Relaxed structures: Fm-3m PbS(111) on R3m InSe(0001)

2 cells of PbS(111) on 2 of InSe(0001), with [10-1] along [1-210]; the film is strained by −4.3% and −4.3% in the plane and +5.2% along its normal. The learned potential PET-MAD placed the film on the substrate, for up to three pairs of terminations. DFT then relaxed up to 6 Å on each side of the interface, with the rest of the substrate held and the rest of the film rigid, and the same atoms of each slab alone.

The interface (12 In, 14 Pb, 14 S and 12 Se atoms), relaxed in r2SCAN+rVV10:
52
Lattice="4.022 0 0 0 6.9663 0 0 0 64" pbc="T T F"
Se 0.005 0.006 7.248
Se 2.016 3.489 7.248
In 0.005 2.328 8.521
In 2.016 5.812 8.521
In 0 2.322 11.316
In 2.011 5.805 11.316
Se 0 0 12.587
Se 2.011 3.483 12.587
Se 0 2.322 15.691
Se 2.011 5.805 15.691
In 2.011 1.161 16.961
In 0 4.644 16.961
In 2.011 1.161 19.749
In 0 4.644 19.749
Se 0 2.322 21.019
Se 2.011 5.805 21.019
Se 2.011 1.161 24.124
Se 0 4.644 24.124
In 2.011 3.486 25.399
In 0.001 6.965 25.38
In 2.02 3.488 28.195
In 0.012 6.926 28.157
Se 2.023 1.129 29.416
Se 0.009 4.637 29.482
Pb 0.031 2.207 32.186
S 2.042 3.52 33.434
S 0.036 0.022 33.7
Pb 2.046 1.165 35.35
Pb 0.035 4.682 35.43
S 2.046 5.823 37.103
S 0.036 2.368 37.281
Pb 0.036 0.039 38.99
Pb 2.047 3.522 38.99
S 2.047 1.2 40.795
S 0.036 4.683 40.795
Pb 0.036 2.361 42.6
Pb 2.047 5.845 42.6
S 0.036 0.039 44.406
S 2.047 3.522 44.406
Pb 2.047 1.2 46.211
Pb 0.036 4.683 46.211
S 0.036 2.361 48.017
S 2.047 5.845 48.017
Pb 0.036 0.039 49.822
Pb 2.047 3.522 49.822
S 0.038 4.649 51.556
S 2.048 1.252 51.729
Pb 0.04 2.372 53.426
Pb 2.05 5.871 53.482
S 0.04 0.004 55.138
S 2.05 3.626 55.448
Pb 0.04 4.891 56.756

The strained slab of Fm-3m PbS(111) alone (14 Pb and 14 S atoms), relaxed in r2SCAN+rVV10:
28
Lattice="4.022 0 0 0 6.9663 0 0 0 38.4" pbc="T T F"
Pb 0.044 2.126 6.917
S 2.055 3.438 8.157
S 0.043 0.006 8.521
Pb 2.054 1.156 10.148
Pb 0.043 4.65 10.203
S 2.054 5.785 11.862
S 0.043 2.335 12.094
Pb 0.043 0.012 13.784
Pb 2.054 3.495 13.784
S 2.054 1.173 15.589
S 0.043 4.657 15.589
Pb 0.043 2.334 17.395
Pb 2.054 5.818 17.395
S 0.043 0.012 19.2
S 2.054 3.495 19.2
Pb 2.054 1.173 21.006
Pb 0.043 4.657 21.006
S 0.043 2.334 22.811
S 2.054 5.818 22.811
Pb 0.043 0.012 24.617
Pb 2.054 3.495 24.617
S 0.044 4.622 26.351
S 2.055 1.225 26.523
Pb 0.047 2.345 28.22
Pb 2.057 5.844 28.276
S 0.046 6.943 29.933
S 2.056 3.599 30.243
Pb 0.047 4.864 31.551
